Relaxed structures from a DFT study of an O vacancy near the interface of amorphous HfO2 on amorphous InGaZnO4

They can include metastable forms and reference structures, such as a clean host or a free molecule. Learned potentials proposed many of the starting structures, and made any amorphous part.

A reaction's end (Ga20H2Hf40In20O159Zn20), relaxed in r2SCAN:
261
Lattice="11 0 0 0 11 0 0 0 26.3517" pbc="T T T"
O 6.08 8.366 0.154
In 1.712 9.33 0.246
H 7.609 1.766 0.275
O 5.168 0.028 0.409
O 4.359 5.726 0.418
O 3.44 8.284 0.648
Ga 0.876 4.429 0.695
Zn 5.175 1.987 0.904
O 10.366 5.67 0.945
O 0.171 8.023 1.094
In 9.827 2.269 1.202
O 7.816 10.275 1.26
Zn 6.896 7.355 1.61
O 7.223 5.393 1.688
In 4.81 9.577 1.831
In 9.696 9.565 1.842
O 0.733 10.344 1.844
O 6.747 2.468 1.932
In 1.911 1.059 1.962
O 0.78 2.886 1.997
O 1.837 5.4 1.995
O 3.704 2.146 2.192
In 3.661 6.585 2.244
Ga 8.991 5.613 2.345
O 8.701 7.59 2.272
Zn 7.309 0.716 2.404
Ga 0.662 6.837 2.443
O 9.269 1.007 2.818
O 9.297 3.773 2.763
O 5.36 7.786 2.796
O 3.215 10.468 2.846
Zn 3.041 3.784 2.914
Zn 6.269 4.07 2.903
O 2.014 7.879 3.076
O 4.601 4.881 3.412
O 5.885 10.858 3.443
Ga 1.623 9.636 3.612
O 10.477 6.077 3.664
Zn 4.233 0.926 3.763
In 0.184 3.994 3.882
O 10.346 9.317 3.905
O 1.245 0.616 4.12
Zn 8.459 2.54 4.154
O 7.739 6.014 4.462
O 2.08 4.013 4.581
In 9.151 7.67 4.587
In 10.235 0.331 4.696
In 5.804 7.199 4.769
O 6.813 3.294 4.897
O 3.682 6.783 4.936
Ga 6.843 10.391 4.948
O 7.306 8.666 5.019
O 10.237 2.695 5.23
O 8.203 0.67 5.322
O 3.746 1.75 5.405
O 2.097 9.424 5.448
In 3.751 4.76 5.587
Ga 7.328 4.828 5.828
In 2.052 0.633 6.143
Zn 5.434 2.2 6.085
Ga 3.021 7.984 6.127
O 5.716 5.617 6.301
O 5.955 0.108 6.388
O 9.938 7.568 6.532
O 0.011 10.737 6.566
O 4.785 8.449 6.715
Zn 0.441 8.8 6.865
Ga 10.647 3.089 7.009
Ga 7.748 0.991 7.169
O 8.38 4.89 7.349
O 0.109 4.811 7.43
O 1.869 7.449 7.442
Ga 4.877 10.11 7.517
O 1.011 1.945 7.648
O 3.321 4.503 7.616
Ga 9.775 6.123 7.614
O 6.482 2.301 7.688
Zn 5.593 6.945 7.748
O 3.15 10.71 7.749
O 9.212 2.184 7.808
Zn 1.782 5.617 8.107
O 8.481 10.606 8.13
In 10.421 0.419 8.509
O 7.242 7.239 8.71
In 7.797 3.513 8.925
O 0.603 9.546 8.894
O 5.762 10.398 9.085
Zn 2.039 2.273 9.207
Ga 4.214 4.522 9.3
O 4.54 6.441 9.285
In 7.59 9.166 9.286
Ga 2.388 9.986 9.297
Zn 5.505 1.385 9.45
O 10.28 6.683 9.361
O 3.949 2.654 9.585
O 3.666 8.891 10.018
O 6.097 4.466 10.059
O 2.432 5.382 10.148
Ga 10.912 8.331 10.119
O 2.177 0.455 10.335
O 7.183 1.967 10.254
O 10.084 0.959 10.48
O 9.047 3.971 10.572
In 6.349 6.579 10.576
Ga 3.175 7.133 10.562
O 9.287 9.029 10.649
Ga 9.652 5.69 10.797
O 1.341 2.736 10.989
O 1.419 7.893 11.106
O 6.507 8.749 11.125
Ga 4.946 9.836 11.107
In 8.254 0.599 11.336
O 5.119 0.661 11.355
Zn 0.655 0.593 11.588
In 3.423 1.806 11.602
Zn 6.736 3.3 11.707
Ga 1.723 4.392 11.66
O 8.196 6.407 11.652
O 0.015 5.197 11.927
O 4.562 6.732 11.917
O 3.514 3.882 12.167
In 9.855 3.178 12.398
In 8.571 8.415 12.575
O 0.306 9.94 12.597
O 4.23 9.393 12.777
O 7.909 2.131 12.88
Ga 4.478 5.197 12.894
Ga 1.062 8.306 12.979
O 8.111 10.484 13.054
O 10.763 1.54 13.238
O 6.201 4.497 13.172
O 2.658 0.983 13.35
O 10.397 7.461 13.373
Zn 5.504 8.191 13.447
O 2.016 6.661 13.467
O 1.202 3.9 13.605
Zn 7.777 5.762 13.7
O 7.206 7.588 13.867
Zn 10.21 10.695 13.926
O 9.391 4.557 13.98
Hf 0.223 5.691 14.117
Zn 3.28 10.279 14.146
Hf 1.419 2.097 14.445
Hf 7.422 0.954 14.613
O 4.26 5.475 14.728
O 1.851 8.82 14.753
O 5.656 2.232 15.048
Hf 2.992 7.085 15.268
O 4.704 8.175 15.304
Hf 5.687 4.208 15.379
O 8.956 10.861 15.417
O 0.669 0.296 15.537
O 8.434 2.345 15.705
O 7.344 5.199 15.703
O 6.074 10.809 15.702
O 2.879 2.59 15.829
O 0.1 2.783 15.931
O 1.656 5.604 15.853
O 10.202 6.003 15.903
O 3.347 10.682 16.06
Hf 9.193 4.25 16.175
Hf 4.499 1.238 16.478
Hf 10.005 1.141 16.567
Hf 5.83 9.021 16.731
Hf 1.306 9.711 16.682
O 7.525 8.071 16.89
O 2.406 7.822 17.138
O 10.801 8.25 17.125
O 5.362 4.256 17.32
Hf 1.752 3.348 17.435
Hf 0.597 6.401 17.435
O 10.883 4.337 17.636
O 10.438 10.584 17.842
O 5.099 7.37 17.894
O 5.796 1.439 18.008
O 8.317 4.592 17.959
Hf 6.744 6.063 18.115
Hf 9.027 8.757 18.107
O 3.425 2.257 18.238
O 9.312 1.981 18.28
O 2.221 10.242 18.342
O 5.086 9.889 18.501
O 0.991 1.981 18.634
O 2.108 5.117 18.56
O 7.931 10.393 18.584
Hf 3.55 8.472 18.966
Hf 5.154 3.196 19.11
O 8.109 7.169 19.151
Hf 9.838 3.784 19.278
O 10.599 6.108 19.316
Hf 9.616 0.428 19.625
Hf 2.504 0.837 19.634
Hf 6.263 0.24 19.716
O 5.87 5.226 19.691
O 1.666 7.747 19.661
O 9.956 8.855 19.993
O 6.806 2.477 20.072
O 4.499 1.274 20.348
Hf 1.374 5.73 20.365
O 8.661 4.819 20.519
O 0.454 0.143 20.605
O 4.245 7.57 20.625
O 2.958 9.902 20.596
O 9.661 2.204 20.719
O 4.081 3.843 20.746
O 0.41 4.015 20.751
O 8.057 0.182 20.937
Hf 9.257 6.768 20.873
Hf 0.832 9.093 20.97
O 2.193 1.963 21.36
O 5.925 9.921 21.409
Hf 7.481 3.597 21.571
Hf 4.625 5.717 21.569
O 0.156 7.064 21.738
O 7.835 7.851 21.817
Hf 0.308 2.208 21.874
O 2.516 5.947 21.994
Hf 4.15 9.216 22.23
Hf 4.01 2.338 22.269
O 6.475 5.209 22.262
Hf 7.836 9.782 22.379
O 2.047 8.713 22.6
O 9.912 9.594 22.636
O 6.086 2.432 22.72
O 4.009 0.226 22.819
O 8.945 5.724 22.835
O 8.651 2.937 23.079
O 5.027 7.363 23.062
O 4.111 4.279 23.19
Hf 1.486 6.987 23.447
O 0.51 0.815 23.495
O 0.327 3.382 23.524
Hf 7.204 6.71 23.512
O 7.116 8.746 24.067
O 8.41 0.198 24.163
O 3.114 2.101 24.218
Hf 7.167 2.084 24.33
Hf 9.629 4.425 24.269
Hf 10.312 10.409 24.416
O 3.976 9.283 24.499
O 6.072 0.379 24.588
O 0.052 6.023 24.587
O 2.919 6.365 24.694
Hf 4.041 0.271 24.838
O 5.853 5.83 24.866
O 0.575 8.651 24.887
Hf 1.113 2.086 25.021
Hf 3.986 4.362 25.16
O 8.432 6.31 25.25
Hf 4.54 7.414 25.31
O 8.097 3.603 25.396
O 5.468 2.964 25.568
Hf 7.12 9.945 25.711
O 9.186 9.156 25.791
Hf 10.101 7.265 25.858
O 10.636 0.866 25.993
O 10.667 3.431 25.955
O 2.223 3.712 25.977
O 2.311 0.416 26.092
Zn 6.939 4.92 26.209
H 8.027 1.22 26.281

A reaction's end (Ga20H2Hf40In20O159Zn20), relaxed in r2SCAN:
261
Lattice="11 0 0 0 11 0 0 0 26.3517" pbc="T T T"
H 8.224 1.459 0.085
O 6.109 8.386 0.163
In 1.723 9.308 0.24
O 5.179 0.007 0.427
O 4.387 5.669 0.402
O 3.444 8.236 0.622
Ga 0.816 4.36 0.694
H 8.272 0.222 0.806
O 10.3 5.601 0.843
Zn 5.185 1.956 0.931
In 9.608 2.271 1.095
O 0.198 7.943 1.1
O 7.882 10.414 1.245
Zn 6.847 7.29 1.585
O 7.196 5.368 1.671
In 4.78 9.546 1.819
In 1.841 1.053 1.944
In 9.749 9.452 1.853
O 0.735 10.285 1.851
O 0.657 2.831 1.954
O 1.798 5.357 1.98
O 6.628 2.486 2.077
O 3.643 2.123 2.177
In 3.649 6.54 2.192
O 8.656 7.588 2.243
Ga 8.985 5.59 2.258
Ga 0.694 6.813 2.488
Zn 7.26 0.803 2.605
O 9.243 3.765 2.727
O 5.328 7.752 2.783
O 3.2 10.458 2.829
O 9.229 1.021 2.854
Zn 3.05 3.752 2.947
Zn 6.262 4.119 2.994
O 2.044 7.859 3.089
O 4.565 4.908 3.439
O 5.864 10.787 3.463
O 10.435 6.049 3.613
Ga 1.653 9.624 3.621
Zn 4.209 0.912 3.742
In 0.15 3.94 3.819
O 10.292 9.274 3.918
O 1.217 0.589 4.108
Zn 8.457 2.574 4.182
O 7.673 5.986 4.471
O 2.033 3.999 4.572
In 9.096 7.621 4.586
In 10.199 0.304 4.681
In 5.741 7.159 4.766
O 6.806 3.286 4.949
O 3.633 6.771 5.002
O 7.255 8.615 5.045
Ga 6.806 10.341 4.997
O 10.217 2.696 5.227
O 8.169 0.632 5.336
O 3.725 1.738 5.389
O 2.08 9.419 5.459
In 3.685 4.75 5.624
Ga 7.289 4.829 5.871
In 2.024 0.631 6.138
Zn 5.404 2.194 6.096
Ga 2.994 7.988 6.181
O 5.67 5.598 6.334
O 5.92 0.104 6.408
O 9.917 7.553 6.519
O 10.982 10.739 6.558
O 4.755 8.457 6.749
Zn 0.399 8.805 6.868
Ga 10.633 3.098 7.003
Ga 7.726 0.994 7.172
O 8.358 4.901 7.373
O 0.085 4.813 7.45
O 1.826 7.468 7.487
Ga 4.844 10.117 7.545
O 0.991 1.948 7.645
O 3.263 4.492 7.648
Ga 9.756 6.129 7.627
O 6.46 2.299 7.699
O 9.192 2.192 7.798
Zn 5.582 6.955 7.755
O 3.118 10.72 7.755
Zn 1.744 5.632 8.149
O 8.461 10.618 8.146
In 10.402 0.435 8.508
O 7.232 7.245 8.714
In 7.785 3.514 8.934
O 0.574 9.568 8.899
O 5.745 10.407 9.104
Zn 2.032 2.283 9.199
Ga 4.198 4.529 9.311
O 4.527 6.444 9.289
In 7.573 9.171 9.294
Ga 2.362 9.991 9.306
O 10.268 6.7 9.366
Zn 5.497 1.396 9.456
O 3.94 2.659 9.588
O 3.655 8.902 10.011
O 6.086 4.47 10.064
Ga 10.896 8.35 10.126
O 2.419 5.398 10.163
O 2.17 0.465 10.338
O 7.177 1.971 10.26
O 10.073 0.982 10.482
O 9.046 3.982 10.568
In 6.34 6.581 10.579
Ga 3.167 7.146 10.567
O 9.27 9.047 10.657
Ga 9.646 5.699 10.801
O 1.335 2.747 10.985
O 1.411 7.915 11.1
O 6.492 8.752 11.13
Ga 4.936 9.849 11.103
In 8.248 0.6 11.337
O 5.116 0.673 11.366
Zn 0.648 0.616 11.586
In 3.416 1.813 11.601
Zn 6.72 3.297 11.712
Ga 1.719 4.398 11.666
O 8.19 6.417 11.654
O 0.011 5.207 11.926
O 4.558 6.742 11.92
O 3.514 3.89 12.16
In 9.848 3.182 12.39
In 8.566 8.425 12.583
O 0.301 9.955 12.586
O 4.215 9.401 12.771
O 7.907 2.138 12.878
Ga 4.471 5.207 12.895
Ga 1.064 8.326 12.976
O 8.095 10.492 13.055
O 10.768 1.557 13.242
O 6.194 4.503 13.168
O 2.661 0.996 13.353
O 10.398 7.478 13.367
Zn 5.499 8.202 13.434
O 2.019 6.682 13.456
O 1.214 3.917 13.604
Zn 7.771 5.769 13.693
O 7.199 7.597 13.869
Zn 10.222 10.706 13.926
O 9.395 4.566 13.969
Hf 0.225 5.707 14.106
Zn 3.288 10.296 14.149
Hf 1.429 2.115 14.448
Hf 7.423 0.958 14.609
O 4.259 5.488 14.729
O 1.853 8.839 14.751
O 5.658 2.237 15.053
Hf 2.995 7.107 15.26
O 4.707 8.195 15.294
Hf 5.685 4.216 15.375
O 8.96 10.86 15.408
O 0.677 0.304 15.528
O 8.441 2.347 15.696
O 7.346 5.203 15.682
O 6.083 10.821 15.712
O 2.889 2.597 15.841
O 1.658 5.628 15.833
O 0.109 2.784 15.933
O 10.202 6.014 15.89
O 3.358 10.698 16.063
Hf 9.199 4.256 16.156
Hf 10.01 1.144 16.549
Hf 4.516 1.246 16.497
Hf 5.834 9.026 16.728
Hf 1.317 9.728 16.689
O 7.526 8.066 16.893
O 2.408 7.838 17.136
O 10.806 8.262 17.113
O 5.383 4.258 17.318
Hf 1.77 3.35 17.45
Hf 0.602 6.411 17.413
O 10.9 4.347 17.62
O 10.468 10.599 17.831
O 8.323 4.601 17.929
O 5.096 7.389 17.881
O 5.836 1.455 18.02
Hf 6.749 6.083 18.097
Hf 9.04 8.76 18.104
O 9.329 1.986 18.268
O 3.456 2.26 18.253
O 2.243 10.26 18.347
O 2.126 5.13 18.544
O 5.104 9.905 18.502
O 7.958 10.405 18.569
O 1.013 2.002 18.667
Hf 3.55 8.491 18.971
Hf 5.2 3.207 19.12
O 8.12 7.174 19.146
Hf 9.847 3.785 19.253
O 10.61 6.118 19.293
Hf 9.652 0.441 19.611
Hf 6.293 0.24 19.712
Hf 2.534 0.843 19.657
O 5.837 5.275 19.663
O 1.672 7.767 19.679
O 9.97 8.871 19.977
O 6.835 2.492 20.123
Hf 1.393 5.747 20.344
O 4.54 1.264 20.363
O 8.63 4.8 20.456
O 0.48 0.157 20.597
O 4.264 7.585 20.619
O 2.982 9.916 20.61
O 9.664 2.227 20.72
O 4.123 3.82 20.749
O 0.415 4.036 20.73
Hf 9.274 6.713 20.843
O 8.101 0.176 20.924
Hf 0.813 9.109 21.005
O 2.238 1.971 21.39
O 5.98 9.902 21.407
Hf 4.666 5.705 21.537
Hf 7.596 3.539 21.638
O 0.165 7.035 21.736
O 7.901 7.807 21.825
Hf 0.34 2.236 21.866
O 2.549 5.926 21.966
O 6.504 5.157 22.233
Hf 4.193 9.205 22.217
Hf 4.083 2.326 22.279
Hf 7.919 9.754 22.332
O 2.079 8.693 22.607
O 10.014 9.56 22.582
O 4.055 0.222 22.834
O 6.176 2.434 22.808
O 8.95 5.584 22.77
O 5.046 7.327 23.037
O 8.774 2.823 23.146
O 4.139 4.262 23.178
O 0.542 0.806 23.449
Hf 1.524 6.953 23.411
O 0.408 3.388 23.514
Hf 7.228 6.648 23.486
O 7.101 8.725 24.012
O 8.44 0.098 24.098
O 3.202 2.116 24.268
Hf 9.671 4.424 24.277
Hf 7.289 2.067 24.417
Hf 10.366 10.394 24.401
O 4.058 9.263 24.486
O 6.115 0.407 24.635
O 0.093 6.006 24.561
O 2.946 6.328 24.684
Hf 4.08 0.252 24.856
O 5.893 5.844 24.865
O 0.586 8.638 24.887
Hf 1.133 2.04 25.004
Hf 3.932 4.308 25.137
O 8.489 6.387 25.136
Hf 4.57 7.376 25.277
O 8.075 3.716 25.355
Hf 7.124 9.897 25.598
O 5.502 3.035 25.663
Hf 10.13 7.247 25.821
O 9.195 9.169 25.831
O 10.77 0.755 25.937
O 10.646 3.339 25.907
O 2.187 3.685 25.984
O 2.367 0.367 26.092
Zn 6.704 4.738 26.273

A reaction's end (Ga20Hf40In20O159Zn20), relaxed in r2SCAN:
259
Lattice="11 0 0 0 11 0 0 0 26.3517" pbc="T T T"
O 6.077 8.372 0.125
In 1.704 9.345 0.265
O 4.382 5.702 0.417
O 5.175 0.069 0.502
O 3.432 8.276 0.646
In 9.257 1.997 0.713
Ga 0.769 4.314 0.729
O 10.306 5.601 0.865
Zn 5.181 2.022 1.002
O 0.146 8.003 1.141
O 7.762 10.031 1.346
Zn 6.901 7.367 1.575
O 7.159 5.375 1.681
In 4.796 9.564 1.848
O 1.802 5.429 1.926
In 9.702 9.563 1.921
O 0.734 10.321 1.883
In 1.844 1.075 1.959
O 0.836 2.93 2.068
Zn 7.271 0.635 2.218
O 3.633 2.16 2.219
In 3.626 6.58 2.189
Ga 8.972 5.545 2.263
O 8.686 7.511 2.315
O 6.548 2.4 2.359
Ga 0.662 6.824 2.487
O 9.205 3.764 2.793
O 5.34 7.743 2.783
O 9.211 0.858 2.865
Zn 2.857 3.788 2.881
O 3.199 10.47 2.868
Zn 6.181 4.174 2.963
O 2.016 7.87 3.11
O 5.866 10.815 3.44
O 4.47 4.872 3.451
Ga 1.622 9.637 3.622
Zn 4.256 0.966 3.715
O 10.458 6.03 3.65
In 0.057 3.896 3.843
Zn 8.236 2.457 3.907
O 10.354 9.269 3.966
O 1.222 0.614 4.143
O 7.645 6.003 4.531
In 9.112 7.612 4.55
O 1.956 4.064 4.604
In 10.186 0.359 4.686
In 5.774 7.191 4.766
Ga 6.828 10.383 4.931
O 6.778 3.27 5.011
O 3.67 6.821 4.975
O 7.276 8.649 5.039
O 10.199 2.64 5.255
O 8.157 0.653 5.358
O 3.74 1.774 5.394
O 2.071 9.434 5.476
In 3.644 4.792 5.552
Ga 7.267 4.81 5.883
In 2.037 0.643 6.118
Zn 5.44 2.163 6.074
Ga 2.997 8.004 6.161
O 5.637 5.586 6.325
O 5.92 0.096 6.38
O 9.906 7.536 6.51
O 10.973 10.74 6.558
O 4.752 8.458 6.757
Zn 0.392 8.801 6.806
Ga 10.63 3.071 6.988
Ga 7.731 0.99 7.165
O 8.338 4.898 7.387
O 1.819 7.443 7.441
O 0.066 4.784 7.475
Ga 4.853 10.126 7.521
O 1.002 1.937 7.636
O 3.279 4.497 7.589
Ga 9.751 6.114 7.614
O 6.455 2.272 7.721
Zn 5.566 6.94 7.736
O 3.128 10.736 7.742
O 9.195 2.181 7.823
Zn 1.743 5.613 8.106
O 8.451 10.62 8.163
In 10.406 0.412 8.489
O 7.208 7.249 8.7
In 7.794 3.491 8.935
O 0.583 9.55 8.877
O 5.739 10.404 9.087
Zn 2.03 2.276 9.187
Ga 4.197 4.528 9.267
O 4.516 6.434 9.27
In 7.558 9.168 9.284
Ga 2.363 9.994 9.283
O 10.246 6.697 9.354
Zn 5.502 1.396 9.452
O 3.937 2.671 9.564
O 6.095 4.47 10.022
O 3.643 8.897 9.995
O 2.404 5.392 10.12
Ga 10.891 8.344 10.105
O 2.166 0.466 10.315
O 7.181 1.961 10.277
O 10.102 0.959 10.455
Ga 3.156 7.137 10.543
O 9.028 3.978 10.586
In 6.329 6.579 10.568
O 9.266 9.047 10.634
Ga 9.636 5.699 10.795
O 1.341 2.754 10.966
O 1.4 7.903 11.081
O 6.48 8.752 11.107
Ga 4.923 9.845 11.091
O 5.083 0.672 11.334
In 8.3 0.629 11.351
Zn 0.665 0.614 11.586
In 3.406 1.832 11.587
Ga 1.714 4.409 11.645
O 8.182 6.43 11.635
Zn 6.753 3.317 11.707
O 0.011 5.215 11.909
O 4.545 6.741 11.889
O 3.505 3.908 12.145
In 9.872 3.208 12.419
In 8.576 8.439 12.573
O 0.287 9.944 12.563
O 4.218 9.406 12.765
O 7.936 2.155 12.878
Ga 4.468 5.218 12.889
Ga 1.068 8.324 12.964
O 8.057 10.494 13.026
O 6.191 4.517 13.139
O 10.784 1.554 13.216
O 2.651 1 13.33
O 2.023 6.687 13.441
O 10.397 7.481 13.354
Zn 5.51 8.233 13.45
O 1.197 3.916 13.587
Zn 7.767 5.777 13.694
O 7.206 7.608 13.851
O 9.4 4.588 13.965
Zn 10.282 10.707 13.952
Hf 0.232 5.718 14.113
Zn 3.294 10.309 14.149
Hf 1.444 2.123 14.456
Hf 7.43 0.962 14.607
O 4.267 5.508 14.716
O 1.857 8.851 14.733
O 5.665 2.249 15.05
Hf 2.999 7.128 15.257
O 4.714 8.214 15.298
Hf 5.681 4.226 15.386
O 8.977 10.868 15.379
O 0.687 0.311 15.51
O 8.447 2.351 15.691
O 7.353 5.194 15.655
O 6.098 10.831 15.714
O 2.901 2.617 15.832
O 1.662 5.647 15.82
O 0.109 2.791 15.918
O 10.207 6.019 15.89
O 3.365 10.723 16.054
Hf 9.203 4.263 16.163
Hf 10.015 1.155 16.547
Hf 4.535 1.259 16.509
Hf 5.847 9.036 16.746
Hf 1.325 9.737 16.701
O 7.534 8.07 16.892
O 2.415 7.854 17.127
O 10.816 8.268 17.107
O 5.39 4.269 17.321
Hf 0.611 6.419 17.422
Hf 1.785 3.362 17.458
O 10.909 4.351 17.617
O 10.487 10.607 17.814
O 8.325 4.619 17.925
O 5.105 7.401 17.887
O 5.856 1.469 18.027
Hf 6.754 6.097 18.124
Hf 9.05 8.765 18.107
O 9.34 1.996 18.258
O 3.474 2.273 18.25
O 2.26 10.271 18.344
O 2.132 5.146 18.54
O 5.118 9.92 18.506
O 7.972 10.414 18.555
O 1.03 2.006 18.653
Hf 3.564 8.503 18.993
Hf 5.213 3.218 19.141
O 8.124 7.19 19.158
Hf 9.861 3.795 19.261
O 10.616 6.132 19.289
Hf 9.668 0.445 19.61
Hf 6.312 0.254 19.728
Hf 2.554 0.851 19.666
O 5.85 5.283 19.677
O 1.682 7.781 19.675
O 9.985 8.884 19.96
O 6.852 2.518 20.139
O 4.559 1.281 20.365
Hf 1.403 5.767 20.356
O 8.648 4.813 20.462
O 0.504 0.162 20.578
O 4.275 7.593 20.629
O 3.007 9.937 20.612
O 9.698 2.225 20.699
O 0.43 4.05 20.716
O 4.14 3.837 20.768
O 8.117 0.18 20.917
Hf 9.282 6.727 20.862
Hf 0.813 9.123 21.011
O 2.257 1.982 21.388
O 5.993 9.92 21.416
Hf 4.666 5.724 21.571
Hf 7.593 3.585 21.659
O 0.176 7.038 21.733
O 7.907 7.822 21.832
Hf 0.355 2.246 21.868
O 2.555 5.941 21.977
Hf 4.197 9.238 22.248
Hf 4.092 2.341 22.305
O 6.508 5.192 22.255
Hf 7.918 9.764 22.354
O 10.043 9.555 22.541
O 2.087 8.708 22.599
O 6.186 2.44 22.818
O 8.957 5.606 22.788
O 4.102 0.247 22.863
O 8.804 2.833 23.119
O 5.046 7.37 23.057
O 4.145 4.272 23.204
O 0.569 0.821 23.418
Hf 1.529 6.974 23.437
O 0.433 3.407 23.502
Hf 7.244 6.689 23.527
O 7.152 8.755 24.043
O 8.485 0.13 24.078
O 3.225 2.12 24.288
Hf 9.705 4.428 24.279
Hf 7.318 2.054 24.397
Hf 10.403 10.379 24.364
O 4.031 9.294 24.503
O 0.093 6.02 24.567
O 6.162 0.415 24.716
O 2.942 6.336 24.695
Hf 4.123 0.27 24.906
O 5.886 5.871 24.867
O 0.635 8.622 24.889
Hf 1.159 2.045 25.001
Hf 3.92 4.336 25.172
O 8.492 6.414 25.178
O 8.053 3.748 25.292
Hf 4.569 7.411 25.291
O 5.494 3.078 25.743
Hf 7.23 9.915 25.71
Hf 10.147 7.265 25.848
O 9.254 9.181 25.775
O 10.853 0.691 25.889
O 10.656 3.3 25.903
O 2.182 3.69 26.004
O 2.407 0.391 26.135
Zn 6.714 4.777 26.259
